Relaxed crystal structures

Rb2K(CO3)F (C2), relaxed in r2SCAN:
{"group": "C2", "cell": {"a": 12.156, "b": 7.644, "c": 7.019, "beta": 118.95}, "sites": [["Rb", "2a", 0, 0, 0], ["Rb", "2b", 0, 0.3633, 0.5], ["Rb", "4c", 0.2161, 0.6497, 0.4305], ["K", "4c", 0.2097, 0.7218, 0.9204], ["C", "2a", 0, 0.4336, 0], ["C", "2b", 0, 0.9262, 0.5], ["O", "2a", 0, 0.6032, 0], ["O", "2b", 0, 0.7565, 0.5], ["O", "4c", 0.0871, 0.0105, 0.6636], ["O", "4c", 0.0907, 0.3489, 0.158], ["F", "4c", 0.2476, 0.4348, 0.7659]]}

RbK2(CO3)F (C2), relaxed in r2SCAN:
{"group": "C2", "cell": {"a": 11.614, "b": 7.585, "c": 7.127, "beta": 120.43}, "sites": [["Rb", "4c", 0.2223, 0, 0.4365], ["K", "2a", 0, 0.6389, 0], ["K", "2b", 0, 0.2869, 0.5], ["K", "4c", 0.2106, 0.926, 0.9252], ["C", "2a", 0, 0.2162, 0], ["C", "2b", 0, 0.7143, 0.5], ["O", "2a", 0, 0.0455, 0], ["O", "2b", 0, 0.8851, 0.5], ["O", "4c", 0.0731, 0.6286, 0.6795], ["O", "4c", 0.0855, 0.3021, 0.172], ["F", "4c", 0.2464, 0.2126, 0.7646]]}

Cs2K(CO3)F (C2), relaxed in r2SCAN:
{"group": "C2", "cell": {"a": 13.04, "b": 7.914, "c": 7.199, "beta": 118.57}, "sites": [["Cs", "2a", 0, 0, 0], ["Cs", "2b", 0, 0.3607, 0.5], ["Cs", "4c", 0.2126, 0.6556, 0.4238], ["K", "4c", 0.2092, 0.7369, 0.9056], ["C", "2a", 0, 0.4363, 0], ["C", "2b", 0, 0.9141, 0.5], ["O", "2a", 0, 0.5998, 0], ["O", "2b", 0, 0.7504, 0.5], ["O", "4c", 0.0916, -0.0047, 0.6354], ["O", "4c", 0.0918, 0.3543, 0.1347], ["F", "4c", 0.2463, 0.443, 0.7863]]}

Cs2Na(CO3)F (C2), relaxed in r2SCAN:
{"group": "C2", "cell": {"a": 13.187, "b": 7.697, "c": 6.839, "beta": 119.1}, "sites": [["Cs", "2a", 0, 0, 0], ["Cs", "2b", 0, 0.3704, 0.5], ["Cs", "4c", 0.213, 0.6785, 0.4191], ["Na", "4c", 0.2306, 0.7985, 0.8916], ["C", "2a", 0, 0.4424, 0], ["C", "2b", 0, 0.9059, 0.5], ["O", "2a", 0, 0.6085, 0], ["O", "2b", 0, 0.7396, 0.5], ["O", "4c", 0.0976, -0.0104, 0.5978], ["O", "4c", 0.0955, 0.3572, 0.1234], ["F", "4c", 0.2463, 0.4855, 0.833]]}

Rb2Na(CO3)F (C2), relaxed in r2SCAN:
{"group": "C2", "cell": {"a": 12.337, "b": 7.33, "c": 6.621, "beta": 118.21}, "sites": [["Rb", "2a", 0, 0, 0], ["Rb", "2b", 0, 0.3696, 0.5], ["Rb", "4c", 0.2125, 0.6763, 0.424], ["Na", "4c", 0.2239, 0.7724, 0.8962], ["C", "2a", 0, 0.4429, 0], ["C", "2b", 0, 0.915, 0.5], ["O", "2a", 0, 0.6178, 0], ["O", "2b", 0, 0.7397, 0.5], ["O", "4c", 0.1009, 0.0022, 0.6262], ["O", "4c", 0.0962, 0.3536, 0.1467], ["F", "4c", 0.2458, 0.4654, 0.8124]]}
